Relaxed structures: Ag2HgSiS4

In Ag2HgSiS4, every S atom was replaced by O, Se or Te. Each began in the structure of Ag2HgSiS4, and the atoms and the lattice relaxed within its symmetry.

Ag2HgSiO4 (Pmn21), relaxed in PBEsol:
{"group": "Pmn2_1", "cell": {"a": 6.442, "b": 6.387, "c": 5.447}, "sites": [["Ag", "4b", 0.2264, 0.8852, 0.0408], ["Hg", "2a", 0, 0.6177, 0.4883], ["O", "2a", 0, 0.3166, 0.7001], ["O", "2a", 0, 0.5886, 0.0787], ["O", "4b", 0.2076, 0.2244, 0.1185], ["Si", "2a", 0, 0.3393, 0.0011]]}

Ag2HgSiSe4 (Pmn21), held on the lattice of Ag2HgSiS4, relaxed in r2SCAN:
{"group": "Pmn2_1", "cell": {"a": 7.666, "b": 7.039, "c": 6.637}, "sites": [["Ag", "4b", 0.2075, 0.7653, 0.9632], ["Hg", "2a", 0, 0.6573, 0.5928], ["Se", "2a", 0, 0.3018, 0.6699], ["Se", "2a", 0, 0.572, 0.1754], ["Se", "4b", 0.2292, 0.1191, 0.106], ["Si", "2a", 0, 0.2973, 0.0104]]}

Ag2HgSiSe4 (Pmn21), held on the lattice of Ag2HgSiS4, relaxed in PBEsol:
{"group": "Pmn2_1", "cell": {"a": 7.634, "b": 6.907, "c": 6.563}, "sites": [["Ag", "4b", 0.2074, 0.7608, 0.9614], ["Hg", "2a", 0, 0.6594, 0.5986], ["Se", "2a", 0, 0.2957, 0.6626], ["Se", "2a", 0, 0.5758, 0.1806], ["Se", "4b", 0.2293, 0.1149, 0.107], ["Si", "2a", 0, 0.298, 0.0082]]}
